Relaxed structures from a DFT study of these cases:
- SiH3Cl adsorbed on dried amorphous SiO2, with strained, exposed Si and 1.4 free OH per nm²
- the reaction SiH3Cl → SiH3* + Cl* (opening one of the surface's Si-O bonds) on dried amorphous SiO2, with strained, exposed Si and 1.4 free OH per nm²
- the reaction SiH3Cl → SiH3* + Cl* on dried amorphous SiO2, with strained, exposed Si and 1.4 free OH per nm²

They can include metastable forms and reference structures, such as a clean host or a free molecule. Learned potentials proposed many of the starting structures, and made any amorphous part.

A slab (ClH11O58Si30), relaxed in r2SCAN+rVV10 with the first 34 atoms held:
100
Lattice="12.0481 0 0 -0.1842 12.0409 0 0 0 27.5" pbc="T T F"
H 6.495 8.504 6
H 1.397 2.37 6.221
H 5.891 4.253 6.189
H 11.44 11.547 6.236
O 0.269 11.59 6.618
O 0.771 2.226 6.933
O 8.161 3.645 7.092
H 10.634 4.226 7.212
Si 6.606 3.958 7.436
Si 6.571 8.685 7.449
Si 0.771 0.764 7.654
O 7.192 10.182 7.744
H 2.94 4.14 7.884
Si 9.444 3.98 8.027
O 5.941 2.668 8.148
O 7.549 7.546 8.092
O 5.076 8.57 8.086
O 2.237 0.405 8.21
O 6.488 5.182 8.481
O 9.145 0.083 8.704
O 11.695 0.874 8.784
O 9.067 5.368 8.81
O 3.884 10.753 8.875
O 9.703 2.679 8.951
Si 7.654 6.183 8.968
Si 7.948 10.878 9
Si 3.326 0.06 9.346
Si 10.2 1.178 9.301
Si 4.285 9.267 9.312
O 8.806 9.659 9.647
O 2.968 8.441 9.835
O 6.863 11.426 10.101
O 5.329 9.28 10.562
O 2.308 11.819 10.685
Si 2.975 4.293 9.355
O 3.065 5.886 9.524
Si 5.34 2.507 9.634
O 4.484 1.142 9.652
O 4.331 3.697 10.005
O 1.741 3.641 10.206
O 6.595 2.655 10.64
O 7.395 6.404 10.554
Si 2.861 7.041 10.605
O 10.462 1.077 10.871
O 1.405 6.8 11.279
Si 9.115 9.527 11.275
O 9.175 3.247 11.548
O 4.094 7.122 11.668
O 10.539 10.155 11.706
Si 7.075 11.626 11.682
Si 7.735 2.524 11.752
Si 1.371 3.321 11.766
O 9.014 7.997 11.788
O 8.11 0.946 11.852
Si 10.457 2.292 11.932
O 11.813 3.152 11.889
Si 7.738 7.012 12.014
Si 5.048 8.422 11.954
O 7.965 10.344 12.084
Si 2.032 0.295 12.16
O 2.1 1.935 12.229
O 6.448 7.865 12.526
O 0.315 11.915 12.485
O 5.792 11.918 12.64
O 1.788 4.628 12.677
Si 1.208 6.166 12.763
O 4.311 9.385 13.013
Si 11.34 10.759 12.991
O 8.061 5.893 13.147
O 7.207 2.988 13.181
O 2.823 11.637 13.255
O 10.212 1.598 13.351
O 11.744 6.109 13.35
O 0.227 9.557 13.55
O 1.941 7.305 13.691
Si 3.607 10.436 14.024
O 10.256 11.33 14.105
Si 6.257 0.078 14.274
Si 9.337 0.522 14.258
O 7.692 11.724 14.311
Si 1.196 8.582 14.415
Si 7.514 2.653 14.74
Si 8.278 5.688 14.757
O 2.47 9.557 14.869
O 4.852 11.171 14.863
O 6.239 1.58 14.971
Si 11.422 6.343 14.95
O 9.818 6.096 15.115
H 9.072 9.02 15.11
O 8.804 1.773 15.237
O 7.791 4.187 15.273
O 0.082 7.787 15.362
O 7.41 6.777 15.598
H 6.461 6.658 15.658
O 0.145 5.262 15.881
H 11.788 4.4 15.995
Si 8.492 9.269 16.441
H 7.028 9.453 16.395
Cl 9.275 11.082 17.123
H 8.908 8.271 17.442

A slab (ClH11O58Si30), relaxed in r2SCAN+rVV10 with the first 34 atoms held:
100
Lattice="12.0481 0 0 -0.1842 12.0409 0 0 0 27.5" pbc="T T F"
H 6.495 8.504 6
H 1.397 2.37 6.221
H 5.891 4.253 6.189
H 11.44 11.547 6.236
O 0.269 11.59 6.618
O 0.771 2.226 6.933
O 8.161 3.645 7.092
H 10.634 4.226 7.212
Si 6.606 3.958 7.436
Si 6.571 8.685 7.449
Si 0.771 0.764 7.654
O 7.192 10.182 7.744
H 2.94 4.14 7.884
Si 9.444 3.98 8.027
O 5.941 2.668 8.148
O 7.549 7.546 8.092
O 5.076 8.57 8.086
O 2.237 0.405 8.21
O 6.488 5.182 8.481
O 9.145 0.083 8.704
O 11.695 0.874 8.784
O 9.067 5.368 8.81
O 3.884 10.753 8.875
O 9.703 2.679 8.951
Si 7.654 6.183 8.968
Si 7.948 10.878 9
Si 3.326 0.06 9.346
Si 10.2 1.178 9.301
Si 4.285 9.267 9.312
O 8.806 9.659 9.647
O 2.968 8.441 9.835
O 6.863 11.426 10.101
O 5.329 9.28 10.562
O 2.308 11.819 10.685
Si 3.093 4.314 9.329
O 3.147 5.904 9.499
Si 5.372 2.487 9.63
O 4.469 1.155 9.662
O 4.44 3.733 10.014
O 1.88 3.609 10.128
O 6.69 2.546 10.546
O 7.342 6.399 10.545
Si 2.862 7.034 10.588
O 10.44 1.148 10.893
O 1.385 6.758 11.202
Si 9.077 9.458 11.261
O 11.794 3.386 11.442
Si 1.356 3.355 11.636
O 10.525 10.056 11.607
O 9.124 3.246 11.693
O 4.062 7.127 11.683
Si 7.094 11.579 11.715
Si 7.714 2.435 11.759
Si 10.549 2.46 11.837
O 8.959 7.937 11.79
O 8.144 0.883 11.911
Si 7.664 6.971 12.025
Si 5 8.436 11.967
Si 1.949 0.299 12.109
O 7.978 10.298 12.118
O 1.935 1.934 12.193
O 0.249 11.849 12.289
O 6.403 7.873 12.545
O 1.756 4.605 12.617
Si 1.138 6.123 12.681
Si 11.322 10.706 12.846
O 5.871 11.765 12.779
O 4.204 9.394 13.003
O 6.945 2.852 13.092
O 7.957 5.819 13.127
O 11.657 6.043 13.23
O 2.643 11.601 13.242
O 10.86 2.012 13.356
O 0.127 9.501 13.492
O 1.834 7.255 13.633
O 10.294 11.463 13.887
Si 3.385 10.379 14.01
Si 10.275 0.951 14.415
Si 1.052 8.495 14.367
Si 5.874 11.861 14.439
Si 7.472 2.406 14.56
H 8.636 8.957 14.573
O 8.755 1.406 14.683
Si 8.209 5.456 14.712
Si 11.329 6.221 14.841
O 2.292 9.475 14.851
O 4.486 11.161 14.931
O 6.268 1.358 15.007
O 9.736 5.966 15.032
O 7.105 10.976 14.964
O 7.956 3.868 15.125
O -0.07 7.687 15.277
Si 7.972 9.772 15.618
O 0.109 5.148 15.726
O 7.152 6.209 15.666
H 7.116 7.169 15.693
H 11.844 4.242 15.777
Cl 11.327 1.162 16.142
H 7.05 8.879 16.376
H 8.977 10.332 16.545

A slab (ClH11O58Si30), relaxed in r2SCAN+rVV10 with the first 34 atoms held:
100
Lattice="12.0481 0 0 -0.1842 12.0409 0 0 0 27.5" pbc="T T F"
H 6.495 8.504 6
H 1.397 2.37 6.221
H 5.891 4.253 6.189
H 11.44 11.547 6.236
O 0.269 11.59 6.618
O 0.771 2.226 6.933
O 8.161 3.645 7.092
H 10.634 4.226 7.212
Si 6.606 3.958 7.436
Si 6.571 8.685 7.449
Si 0.771 0.764 7.654
O 7.192 10.182 7.744
H 2.94 4.14 7.884
Si 9.444 3.98 8.027
O 5.941 2.668 8.148
O 7.549 7.546 8.092
O 5.076 8.57 8.086
O 2.237 0.405 8.21
O 6.488 5.182 8.481
O 9.145 0.083 8.704
O 11.695 0.874 8.784
O 9.067 5.368 8.81
O 3.884 10.753 8.875
O 9.703 2.679 8.951
Si 7.654 6.183 8.968
Si 7.948 10.878 9
Si 3.326 0.06 9.346
Si 10.2 1.178 9.301
Si 4.285 9.267 9.312
O 8.806 9.659 9.647
O 2.968 8.441 9.835
O 6.863 11.426 10.101
O 5.329 9.28 10.562
O 2.308 11.819 10.685
Si 2.976 4.298 9.354
O 3.081 5.89 9.519
Si 5.338 2.506 9.635
O 4.486 1.14 9.652
O 4.327 3.693 10.006
O 1.737 3.66 10.207
O 7.395 6.404 10.553
Si 2.868 7.041 10.604
O 6.587 2.654 10.651
O 10.466 1.081 10.869
O 1.412 6.792 11.274
Si 9.11 9.531 11.278
O 9.168 3.251 11.538
O 4.099 7.125 11.67
O 10.523 10.172 11.728
Si 7.07 11.627 11.68
O 8.115 0.942 11.846
Si 7.734 2.521 11.756
Si 1.368 3.329 11.765
O 9.014 8 11.787
Si 10.454 2.303 11.92
O 11.809 3.162 11.883
Si 7.741 7.009 12.014
Si 5.052 8.423 11.957
O 7.953 10.342 12.086
Si 2.027 0.3 12.158
O 2.102 1.939 12.206
O 6.457 7.873 12.527
O 0.311 11.919 12.486
O 5.794 11.934 12.644
O 1.786 4.628 12.686
Si 1.209 6.17 12.763
O 4.314 9.398 13.007
Si 11.339 10.768 13.009
O 8.077 5.9 13.148
O 7.224 2.965 13.197
O 10.196 1.601 13.332
O 11.74 6.12 13.337
O 2.824 11.655 13.261
O 0.228 9.567 13.557
O 1.941 7.315 13.684
Si 3.607 10.443 14.022
O 10.259 11.335 14.143
Si 9.334 0.525 14.233
Si 6.262 0.085 14.278
O 7.695 11.719 14.317
Si 1.198 8.585 14.418
H 3.399 2.924 14.616
Si 7.543 2.649 14.759
Si 8.273 5.689 14.767
Si 11.425 6.346 14.943
O 2.47 9.566 14.866
O 4.857 11.175 14.862
O 6.255 1.58 14.996
O 9.817 6.131 15.108
O 8.822 1.742 15.256
Cl 0.738 2.043 15.337
O 7.85 4.171 15.279
O 0.082 7.793 15.36
H 7.319 7.577 15.498
O 7.255 6.627 15.605
Si 2.739 2.364 15.81
H -0.061 4.339 15.792
O 0.171 5.272 15.855
H 3.301 1.05 16.178
H 2.781 3.303 16.947

A slab (ClH11O58Si30), relaxed in r2SCAN+rVV10 with the first 34 atoms held:
100
Lattice="12.0481 0 0 -0.1842 12.0409 0 0 0 27.5" pbc="T T F"
H 6.495 8.504 6
H 1.397 2.37 6.221
H 5.891 4.253 6.189
H 11.44 11.547 6.236
O 0.269 11.59 6.618
O 0.771 2.226 6.933
O 8.161 3.645 7.092
H 10.634 4.226 7.212
Si 6.606 3.958 7.436
Si 6.571 8.685 7.449
Si 0.771 0.764 7.654
O 7.192 10.182 7.744
H 2.94 4.14 7.884
Si 9.444 3.98 8.027
O 5.941 2.668 8.148
O 7.549 7.546 8.092
O 5.076 8.57 8.086
O 2.237 0.405 8.21
O 6.488 5.182 8.481
O 9.145 0.083 8.704
O 11.695 0.874 8.784
O 9.067 5.368 8.81
O 3.884 10.753 8.875
O 9.703 2.679 8.951
Si 7.654 6.183 8.968
Si 7.948 10.878 9
Si 3.326 0.06 9.346
Si 10.2 1.178 9.301
Si 4.285 9.267 9.312
O 8.806 9.659 9.647
O 2.968 8.441 9.835
O 6.863 11.426 10.101
O 5.329 9.28 10.562
O 2.308 11.819 10.685
Si 3.033 4.284 9.375
O 4.466 1.146 9.64
Si 5.365 2.466 9.626
O 3.015 5.872 9.604
O 4.423 3.71 10.019
O 1.821 3.576 10.199
O 6.699 2.348 10.542
O 7.313 6.423 10.527
Si 2.822 7.062 10.655
O 10.4 1.075 10.882
Si 9.127 9.447 11.264
O 1.382 6.907 11.389
O 9.112 3.203 11.603
O 11.78 3.237 11.719
Si 1.355 3.349 11.748
O 4.07 7.126 11.699
O 10.578 10.01 11.688
Si 7.07 11.543 11.699
Si 7.699 2.456 11.776
O 8.963 7.921 11.778
Si 10.478 2.326 11.916
Si 5.009 8.438 11.945
Si 7.628 7.007 12.001
O 7.997 10.297 12.074
Si 1.998 0.288 12.156
O 8.17 0.86 12.171
O 1.97 1.924 12.246
O 6.416 7.946 12.526
O 0.331 11.761 12.494
O 1.784 4.669 12.632
O 5.764 11.828 12.599
Si 1.098 6.172 12.823
O 4.219 9.43 12.912
O 6.888 3.002 13.017
Si 11.265 10.691 13.009
O 7.752 5.826 13.084
O 2.87 11.745 13.235
O 11.616 5.862 13.267
O 10.372 1.664 13.364
O 0.013 9.512 13.812
Si 9.14 0.585 13.925
O 1.633 7.283 13.904
O 10.053 11.361 13.895
Si 3.601 10.487 13.953
Si 6.015 12.013 14.256
O 7.601 11.654 14.386
H 11.367 2.868 14.522
Si 7.134 2.627 14.59
O 9.544 4.829 14.589
Si 11.128 5.071 14.621
Si 8.026 5.367 14.62
Si 1.191 8.703 14.615
O 8.551 1.878 14.833
O 11.878 3.652 14.778
O 2.495 9.668 14.799
O 5.983 1.49 14.852
O 4.84 11.067 14.858
O 7.127 4.117 15.225
O 7.792 6.67 15.542
O 11.521 6.012 15.879
H 0.71 8.424 15.966
H 7.812 6.542 16.495
H 10.328 8.002 16.937
Si 10.995 6.723 17.234
Cl 9.571 5.528 18.142
H 0.065 6.861 18.18

A slab (ClH11O58Si30), relaxed in r2SCAN+rVV10 with the first 34 atoms held:
100
Lattice="12.0481 0 0 -0.1842 12.0409 0 0 0 27.5" pbc="T T F"
H 6.495 8.504 6
H 1.397 2.37 6.221
H 5.891 4.253 6.189
H 11.44 11.547 6.236
O 0.269 11.59 6.618
O 0.771 2.226 6.933
O 8.161 3.645 7.092
H 10.634 4.226 7.212
Si 6.606 3.958 7.436
Si 6.571 8.685 7.449
Si 0.771 0.764 7.654
O 7.192 10.182 7.744
H 2.94 4.14 7.884
Si 9.444 3.98 8.027
O 5.941 2.668 8.148
O 7.549 7.546 8.092
O 5.076 8.57 8.086
O 2.237 0.405 8.21
O 6.488 5.182 8.481
O 9.145 0.083 8.704
O 11.695 0.874 8.784
O 9.067 5.368 8.81
O 3.884 10.753 8.875
O 9.703 2.679 8.951
Si 7.654 6.183 8.968
Si 7.948 10.878 9
Si 3.326 0.06 9.346
Si 10.2 1.178 9.301
Si 4.285 9.267 9.312
O 8.806 9.659 9.647
O 2.968 8.441 9.835
O 6.863 11.426 10.101
O 5.329 9.28 10.562
O 2.308 11.819 10.685
Si 2.977 4.299 9.354
O 3.081 5.89 9.518
Si 5.338 2.506 9.634
O 4.485 1.14 9.652
O 4.327 3.694 10.006
O 1.737 3.66 10.205
O 6.587 2.653 10.649
O 7.397 6.403 10.555
Si 2.866 7.041 10.603
O 10.468 1.084 10.869
O 1.41 6.791 11.271
Si 9.106 9.528 11.28
O 9.167 3.254 11.535
O 4.093 7.126 11.672
O 10.52 10.17 11.732
Si 7.07 11.627 11.68
O 8.117 0.942 11.841
Si 7.735 2.52 11.752
Si 1.367 3.33 11.763
O 9.011 7.998 11.788
Si 10.455 2.307 11.918
O 11.809 3.169 11.881
Si 7.74 7.007 12.019
Si 5.05 8.423 11.955
O 7.948 10.339 12.086
Si 2.023 0.299 12.156
O 2.097 1.938 12.205
O 6.447 7.858 12.527
O 0.308 11.918 12.483
O 5.793 11.937 12.643
O 1.791 4.628 12.685
Si 1.211 6.17 12.761
O 4.313 9.398 13.007
Si 11.335 10.768 13.011
O 8.07 5.889 13.15
O 7.221 2.963 13.192
O 10.197 1.609 13.332
O 11.745 6.118 13.338
O 2.819 11.654 13.261
O 0.227 9.569 13.561
O 1.945 7.316 13.681
Si 3.607 10.445 14.02
O 10.259 11.344 14.143
Si 9.334 0.533 14.233
Si 6.262 0.087 14.276
O 7.695 11.732 14.311
Si 1.198 8.585 14.416
H 3.421 2.771 14.572
Si 7.537 2.652 14.755
Si 8.293 5.697 14.767
Si 11.439 6.338 14.947
O 2.473 9.564 14.866
O 4.853 11.181 14.861
O 6.25 1.583 14.997
O 9.839 6.087 15.117
O 8.821 1.755 15.254
Cl 0.736 2.032 15.346
O 7.817 4.182 15.276
O 0.088 7.789 15.361
H 6.469 6.717 15.576
O 7.425 6.777 15.601
Si 2.746 2.306 15.797
H -0.032 4.339 15.798
O 0.205 5.271 15.851
H 3.268 0.997 16.236
H 2.832 3.309 16.877

A slab (ClH11O58Si30), relaxed in r2SCAN+rVV10 with the first 34 atoms held:
100
Lattice="12.0481 0 0 -0.1842 12.0409 0 0 0 27.5" pbc="T T F"
H 6.495 8.504 6
H 1.397 2.37 6.221
H 5.891 4.253 6.189
H 11.44 11.547 6.236
O 0.269 11.59 6.618
O 0.771 2.226 6.933
O 8.161 3.645 7.092
H 10.634 4.226 7.212
Si 6.606 3.958 7.436
Si 6.571 8.685 7.449
Si 0.771 0.764 7.654
O 7.192 10.182 7.744
H 2.94 4.14 7.884
Si 9.444 3.98 8.027
O 5.941 2.668 8.148
O 7.549 7.546 8.092
O 5.076 8.57 8.086
O 2.237 0.405 8.21
O 6.488 5.182 8.481
O 9.145 0.083 8.704
O 11.695 0.874 8.784
O 9.067 5.368 8.81
O 3.884 10.753 8.875
O 9.703 2.679 8.951
Si 7.654 6.183 8.968
Si 7.948 10.878 9
Si 3.326 0.06 9.346
Si 10.2 1.178 9.301
Si 4.285 9.267 9.312
O 8.806 9.659 9.647
O 2.968 8.441 9.835
O 6.863 11.426 10.101
O 5.329 9.28 10.562
O 2.308 11.819 10.685
Si 3.093 4.314 9.328
O 3.149 5.905 9.498
Si 5.372 2.486 9.63
O 4.469 1.154 9.662
O 4.44 3.732 10.014
O 1.879 3.612 10.128
O 6.69 2.545 10.546
O 7.342 6.398 10.545
Si 2.862 7.034 10.588
O 10.439 1.15 10.893
O 1.385 6.757 11.2
Si 9.078 9.458 11.26
O 11.793 3.388 11.44
Si 1.356 3.356 11.635
O 10.527 10.056 11.605
O 9.123 3.246 11.693
O 4.062 7.126 11.682
Si 7.095 11.578 11.715
Si 7.713 2.435 11.759
Si 10.549 2.462 11.836
O 8.959 7.936 11.789
O 8.143 0.883 11.911
Si 7.664 6.971 12.025
Si 5 8.436 11.967
Si 1.949 0.3 12.108
O 7.981 10.298 12.118
O 1.935 1.935 12.191
O 0.25 11.85 12.287
O 6.403 7.874 12.544
O 1.755 4.606 12.618
Si 1.137 6.125 12.68
Si 11.322 10.708 12.844
O 5.874 11.761 12.781
O 4.202 9.394 13
O 6.943 2.85 13.092
O 7.956 5.819 13.128
O 11.657 6.043 13.229
O 2.643 11.603 13.242
O 10.86 2.016 13.356
O 0.124 9.504 13.493
O 1.833 7.258 13.631
O 10.293 11.468 13.882
Si 3.385 10.38 14.009
Si 10.275 0.954 14.414
Si 1.051 8.497 14.366
Si 5.876 11.856 14.442
Si 7.47 2.406 14.56
H 8.658 8.969 14.563
O 8.756 1.409 14.684
Si 8.209 5.458 14.713
Si 11.329 6.223 14.84
O 2.291 9.477 14.85
O 4.486 11.16 14.931
O 6.27 1.354 15.009
O 9.737 5.967 15.032
O 7.103 10.966 14.969
O 7.949 3.871 15.124
O -0.071 7.689 15.277
Si 8.026 9.8 15.615
O 0.108 5.149 15.725
O 7.157 6.218 15.669
H 7.167 7.176 15.737
H 11.843 4.243 15.775
Cl 11.33 1.163 16.139
H 7.163 8.91 16.442
H 9.061 10.404 16.48

A slab (ClH11O58Si30), relaxed in r2SCAN+rVV10 with the first 34 atoms held:
100
Lattice="12.0481 0 0 -0.1842 12.0409 0 0 0 27.5" pbc="T T F"
H 6.495 8.504 6
H 1.397 2.37 6.221
H 5.891 4.253 6.189
H 11.44 11.547 6.236
O 0.269 11.59 6.618
O 0.771 2.226 6.933
O 8.161 3.645 7.092
H 10.634 4.226 7.212
Si 6.606 3.958 7.436
Si 6.571 8.685 7.449
Si 0.771 0.764 7.654
O 7.192 10.182 7.744
H 2.94 4.14 7.884
Si 9.444 3.98 8.027
O 5.941 2.668 8.148
O 7.549 7.546 8.092
O 5.076 8.57 8.086
O 2.237 0.405 8.21
O 6.488 5.182 8.481
O 9.145 0.083 8.704
O 11.695 0.874 8.784
O 9.067 5.368 8.81
O 3.884 10.753 8.875
O 9.703 2.679 8.951
Si 7.654 6.183 8.968
Si 7.948 10.878 9.001
Si 3.326 0.06 9.347
Si 10.2 1.178 9.301
Si 4.285 9.267 9.312
O 8.806 9.659 9.647
O 2.968 8.441 9.835
O 6.863 11.426 10.101
O 5.329 9.28 10.562
O 2.308 11.819 10.685
Si 3.094 4.312 9.328
O 3.156 5.903 9.496
Si 5.374 2.485 9.63
O 4.471 1.153 9.663
O 4.439 3.729 10.016
O 1.877 3.612 10.125
O 6.694 2.547 10.542
O 7.346 6.389 10.549
Si 2.863 7.032 10.583
O 10.441 1.15 10.893
O 1.384 6.752 11.19
Si 9.077 9.455 11.261
O 11.796 3.387 11.45
Si 1.359 3.354 11.634
O 10.525 10.05 11.607
O 9.128 3.245 11.698
O 4.056 7.127 11.684
Si 7.095 11.577 11.719
Si 7.717 2.435 11.756
Si 10.552 2.457 11.842
O 8.958 7.932 11.789
O 8.144 0.883 11.908
Si 7.663 6.97 12.027
Si 4.995 8.437 11.965
Si 1.942 0.297 12.106
O 7.977 10.294 12.117
O 1.935 1.933 12.191
O 0.242 11.848 12.28
O 6.394 7.864 12.533
O 1.769 4.605 12.613
Si 1.147 6.122 12.672
Si 11.318 10.705 12.846
O 5.886 11.76 12.798
O 4.201 9.401 12.997
O 6.942 2.859 13.085
O 7.946 5.82 13.141
O 11.67 6.036 13.224
O 2.629 11.598 13.24
O 10.863 2.005 13.361
O 0.129 9.502 13.491
O 1.842 7.257 13.622
O 10.291 11.462 13.883
Si 3.382 10.384 14.008
Si 10.262 0.944 14.415
Si 1.057 8.495 14.36
Si 5.876 11.86 14.464
Si 7.458 2.413 14.555
H 8.353 8.824 14.569
O 8.75 1.431 14.674
Si 8.242 5.465 14.717
Si 11.36 6.208 14.837
O 2.295 9.472 14.85
O 4.466 11.18 14.93
O 6.26 1.37 15.01
O 9.776 5.913 15.027
O 7.082 10.972 15.048
O 7.892 3.892 15.137
O -0.054 7.677 15.274
H 6.03 8.694 15.346
Si 7.328 9.391 15.471
O 0.158 5.141 15.714
O 7.356 6.404 15.7
H 11.901 4.231 15.759
H 6.444 6.16 15.867
Cl 11.3 1.149 16.152
H 7.809 9.358 16.868
